Relaxed crystal structures

LaNiGa (P-62m), relaxed in r2SCAN:
{"group": "P-62m", "cell": {"a": 7.077, "c": 4.075}, "sites": [["La", "3f", 0.4214, 0, 0], ["Ga", "3g", 0.7755, 0, 0.5], ["Ni", "1a", 0, 0, 0], ["Ni", "2d", "1/3", "2/3", 0.5]]}

ScNiGa (P-62m), relaxed in r2SCAN:
{"group": "P-62m", "cell": {"a": 6.932, "c": 3.317}, "sites": [["Sc", "3f", 0.4041, 0, 0], ["Ga", "3g", 0.7363, 0, 0.5], ["Ni", "1a", 0, 0, 0], ["Ni", "2d", "1/3", "2/3", 0.5]]}

YNiGa (P-62m), relaxed in r2SCAN:
{"group": "P-62m", "cell": {"a": 6.986, "c": 3.761}, "sites": [["Y", "3f", 0.4142, 0, 0], ["Ga", "3g", 0.758, 0, 0.5], ["Ni", "1a", 0, 0, 0], ["Ni", "2d", "1/3", "2/3", 0.5]]}

HfCoGa (P-62m), no spin, relaxed in r2SCAN:
{"group": "P-62m", "cell": {"a": 6.905, "c": 3.255}, "sites": [["Hf", "3f", 0.3997, 0, 0], ["Ga", "3g", 0.7354, 0, 0.5], ["Co", "1a", 0, 0, 0], ["Co", "2d", "1/3", "2/3", 0.5]]}

LuNiGa (P-62m), relaxed in r2SCAN:
{"group": "P-62m", "cell": {"a": 6.898, "c": 3.64}, "sites": [["Lu", "3f", 0.4105, 0, 0], ["Ga", "3g", 0.7505, 0, 0.5], ["Ni", "1a", 0, 0, 0], ["Ni", "2d", "1/3", "2/3", 0.5]]}

Sc3NiPd2Ga3 (P-62m), relaxed in r2SCAN:
{"group": "P-62m", "cell": {"a": 7.171, "c": 3.347}, "sites": [["Sc", "3f", 0.397, 0, 0], ["Ga", "3g", 0.7446, 0, 0.5], ["Ni", "1a", 0, 0, 0], ["Pd", "2d", "1/3", "2/3", 0.5]]}

Lu3NiPd2Ga3 (P-62m), relaxed in r2SCAN:
{"group": "P-62m", "cell": {"a": 7.081, "c": 3.727}, "sites": [["Lu", "3f", 0.4035, 0, 0], ["Ga", "3g", 0.7615, 0, 0.5], ["Ni", "1a", 0, 0, 0], ["Pd", "2d", "1/3", "2/3", 0.5]]}

Lu3RhPd2Ga3 (P-62m), relaxed in r2SCAN:
{"group": "P-62m", "cell": {"a": 7.242, "c": 3.654}, "sites": [["Lu", "3f", 0.4023, 0, 0], ["Ga", "3g", 0.7453, 0, 0.5], ["Rh", "1a", 0, 0, 0], ["Pd", "2d", "1/3", "2/3", 0.5]]}
